Relaxed structures: Fm-3m Al(110) on I4/mmm La2O2Te(103)

10 cells of Al(110) on 3 of La2O2Te(103), with [3-3-2] along [3-1-1]; the film is strained by +0.8% and −1.7% in the plane and +0.5% along its normal. The learned potential PET-MAD placed the film on the substrate, for up to three pairs of terminations. DFT then relaxed up to 6 Å on each side of the interface, with the rest of the substrate held and the rest of the film rigid, and the same atoms of each slab alone.

The interface (Al90La42O42Te21), relaxed in r2SCAN+rVV10:
195
Lattice="2.0565 8.9872 0 -12.339 0 0 0 0 46.08" pbc="T T F"
O -10.281 4.047 6.765
O -6.168 4.047 6.765
O -2.055 4.047 6.765
La -10.285 1.771 7.435
La -6.172 1.771 7.435
La -2.059 1.771 7.435
Te -10.29 7.929 7.431
Te -6.176 7.929 7.431
Te -2.063 7.929 7.431
La -8.232 4.905 7.465
La -4.119 4.905 7.465
La -0.006 4.905 7.465
O -8.227 2.67 8.18
O -4.114 2.67 8.18
O -0.001 2.67 8.18
O -10.282 1.33 9.693
O -6.169 1.33 9.693
O -2.056 1.33 9.693
La -8.228 7.998 10.299
La -4.115 7.998 10.299
La -0.002 7.998 10.299
Te -10.282 5.098 10.375
Te -6.169 5.098 10.375
Te -2.056 5.098 10.375
La -8.227 2.172 10.531
La -4.114 2.172 10.531
La -0.001 2.172 10.531
O -10.283 8.901 11.156
O -6.17 8.901 11.156
O -2.057 8.901 11.156
O -8.226 7.506 12.635
O -4.113 7.506 12.635
O 0 7.506 12.635
La -8.226 5.225 13.31
La -4.113 5.225 13.31
La 0 5.225 13.31
Te -10.283 2.307 13.383
Te -6.17 2.307 13.383
Te -2.057 2.307 13.383
La -10.283 8.375 13.456
La -6.17 8.375 13.456
La -2.057 8.375 13.456
O -10.283 6.094 14.131
O -6.169 6.094 14.131
O -2.056 6.094 14.131
O -8.226 4.683 15.626
O -4.113 4.683 15.626
O 0 4.683 15.626
La -8.226 2.402 16.301
La -4.113 2.402 16.301
La 0 2.402 16.301
La -10.283 5.552 16.447
La -6.17 5.552 16.447
La -2.057 5.552 16.447
Te -8.226 8.47 16.374
Te -4.113 8.47 16.374
Te 0 8.47 16.374
O -10.283 3.271 17.121
O -6.17 3.271 17.121
O -2.057 3.271 17.121
O -8.226 1.859 18.617
O -4.113 1.859 18.617
O 0 1.859 18.617
La -10.283 8.565 19.292
La -6.169 8.565 19.292
La -2.057 8.565 19.292
La -10.283 2.728 19.438
La -6.17 2.728 19.438
La -2.057 2.728 19.438
Te -8.226 5.647 19.364
Te -4.113 5.647 19.364
Te 0 5.647 19.364
O -10.283 0.447 20.112
O -6.17 0.447 20.112
O -2.057 0.447 20.112
O -10.269 8.008 21.59
O -6.172 8.001 21.59
O -2.051 8.008 21.589
La -10.256 5.736 22.307
La -6.163 5.722 22.277
La -2.044 5.727 22.285
Te -8.234 2.823 22.403
Te -4.101 2.852 22.377
La -8.223 8.898 22.433
La -4.11 8.882 22.407
La 0.007 8.918 22.417
Te 0 2.844 22.472
O -8.209 6.59 23.119
O -4.112 6.593 23.083
O 0.017 6.616 23.073
O -6.17 5.111 24.629
O -2.062 5.203 24.634
O -10.238 5.181 24.687
Te -12.294 0.013 25.233
Te -4.115 0.07 25.196
La -6.177 2.826 25.242
Te -6.171 8.928 25.226
La -2.065 2.975 25.446
La -8.142 6.096 25.435
La -4.072 6.144 25.399
La 0.043 6.301 25.386
La -10.431 2.997 25.487
O -8.221 3.383 26.209
O -4.158 3.763 26.195
O -0.108 4.125 26.3
Al -7.893 0.045 28.023
Al -8.366 2.905 27.996
Al -4.477 3.672 28.001
Al -3.957 0.847 28.091
Al -0.538 4.411 28.078
Al -9.803 8.075 28.138
Al -1.374 7.122 28.239
Al -0.069 1.706 28.257
Al -5.325 6.335 28.313
Al -9.28 5.472 28.359
Al -6.202 1.86 29.274
Al -10.088 0.937 29.361
Al -2.326 2.696 29.371
Al -10.749 3.549 29.493
Al -6.878 4.538 29.505
Al -2.972 5.381 29.484
Al -7.531 7.264 29.505
Al -3.605 8.136 29.453
Al 0.303 8.966 29.472
Al 0.873 6.295 29.566
Al -7.875 0.054 30.893
Al -3.999 0.935 30.891
Al -0.091 1.801 30.934
Al -8.494 2.711 30.88
Al -4.618 3.595 30.87
Al -0.725 4.48 30.914
Al -1.354 7.185 30.938
Al -9.75 8.112 30.932
Al -9.147 5.425 30.982
Al -5.229 6.321 30.951
Al -1.743 0.012 32.305
Al -10.159 0.923 32.299
Al -6.256 1.822 32.293
Al -2.363 2.707 32.289
Al -10.79 3.607 32.309
Al -6.875 4.512 32.306
Al -2.978 5.402 32.302
Al 0.928 6.301 32.326
Al -7.486 7.218 32.309
Al -3.581 8.114 32.297
Al -7.907 0.017 33.718
Al -4 0.915 33.718
Al -0.093 1.814 33.718
Al -8.524 2.713 33.718
Al -4.617 3.612 33.718
Al -0.71 4.51 33.718
Al -9.141 5.409 33.718
Al -5.234 6.308 33.718
Al -1.327 7.207 33.718
Al -9.758 8.105 33.718
Al -1.739 0.014 35.162
Al -10.171 0.913 35.162
Al -6.263 1.812 35.162
Al -2.356 2.711 35.162
Al -10.787 3.609 35.162
Al -6.88 4.508 35.162
Al -2.973 5.407 35.162
Al 0.935 6.305 35.162
Al -7.497 7.204 35.162
Al -3.59 8.103 35.162
Al -7.907 0.013 36.536
Al -4 0.911 36.536
Al -0.092 1.81 36.536
Al -8.524 2.709 36.536
Al -4.617 3.607 36.536
Al -0.709 4.506 36.536
Al -9.141 5.405 36.536
Al -5.233 6.304 36.536
Al -1.326 7.202 36.536
Al -9.758 8.101 36.536
Al -1.735 0.008 38.012
Al -10.167 0.906 38.012
Al -6.26 1.805 38.012
Al -2.353 2.704 38.012
Al -10.784 3.603 38.012
Al -6.877 4.501 38.012
Al -2.969 5.4 38.012
Al 0.938 6.299 38.012
Al -7.494 7.197 38.012
Al -3.586 8.096 38.012
Al -7.902 0.006 39.338
Al -3.995 0.905 39.338
Al -0.088 1.804 39.338
Al -8.519 2.703 39.338
Al -4.612 3.601 39.338
Al -0.705 4.5 39.338
Al -9.136 5.399 39.338
Al -5.229 6.298 39.338
Al -1.322 7.196 39.338
Al -9.753 8.095 39.338

The strained slab of Fm-3m Al(110) alone (Al90), relaxed in r2SCAN+rVV10:
90
Lattice="2.0565 8.9872 0 -12.339 0 0 0 0 25.6" pbc="T T F"
Al -7.876 0.032 7.205
Al -3.969 0.93 7.205
Al -0.062 1.829 7.205
Al -8.493 2.728 7.206
Al -4.586 3.627 7.205
Al -0.679 4.525 7.206
Al -9.111 5.424 7.205
Al -5.203 6.323 7.205
Al -1.296 7.221 7.205
Al -9.727 8.12 7.205
Al -1.707 0.033 8.547
Al -10.139 0.931 8.547
Al -6.231 1.83 8.547
Al -2.324 2.729 8.547
Al -10.756 3.627 8.547
Al -6.848 4.526 8.547
Al -2.941 5.425 8.547
Al 0.966 6.324 8.547
Al -7.465 7.222 8.547
Al -3.558 8.121 8.547
Al -7.877 0.033 9.976
Al -3.969 0.932 9.976
Al -0.062 1.831 9.976
Al -8.494 2.729 9.976
Al -4.586 3.628 9.976
Al -0.679 4.527 9.976
Al -9.111 5.426 9.976
Al -5.203 6.324 9.976
Al -1.296 7.223 9.976
Al -9.727 8.122 9.976
Al -1.707 0.035 11.364
Al -10.139 0.934 11.364
Al -6.232 1.833 11.364
Al -2.324 2.731 11.364
Al -10.756 3.63 11.364
Al -6.849 4.529 11.364
Al -2.941 5.427 11.364
Al 0.966 6.326 11.364
Al -7.466 7.225 11.364
Al -3.558 8.123 11.364
Al -7.877 0.037 12.79
Al -3.97 0.936 12.79
Al -0.062 1.834 12.79
Al -8.494 2.733 12.79
Al -4.587 3.632 12.79
Al -0.679 4.531 12.79
Al -9.111 5.429 12.79
Al -5.204 6.328 12.79
Al -1.296 7.227 12.79
Al -9.728 8.126 12.79
Al -1.708 0.035 14.235
Al -10.14 0.933 14.235
Al -6.233 1.832 14.235
Al -2.325 2.731 14.235
Al -10.757 3.63 14.235
Al -6.85 4.528 14.235
Al -2.942 5.427 14.235
Al 0.965 6.326 14.235
Al -7.467 7.224 14.235
Al -3.559 8.123 14.235
Al -7.877 0.033 15.608
Al -3.969 0.932 15.608
Al -0.062 1.83 15.608
Al -8.493 2.729 15.608
Al -4.586 3.628 15.608
Al -0.679 4.527 15.608
Al -9.111 5.425 15.608
Al -5.203 6.324 15.608
Al -1.296 7.223 15.608
Al -9.727 8.121 15.608
Al -1.705 0.028 17.085
Al -10.137 0.927 17.085
Al -6.229 1.825 17.085
Al -2.322 2.724 17.085
Al -10.754 3.623 17.085
Al -6.846 4.522 17.085
Al -2.939 5.42 17.085
Al 0.968 6.319 17.085
Al -7.463 7.218 17.085
Al -3.556 8.117 17.085
Al -7.872 0.027 18.411
Al -3.965 0.925 18.411
Al -0.057 1.824 18.411
Al -8.489 2.723 18.411
Al -4.582 3.622 18.411
Al -0.674 4.52 18.411
Al -9.106 5.419 18.411
Al -5.199 6.318 18.411
Al -1.291 7.217 18.411
Al -9.723 8.115 18.411
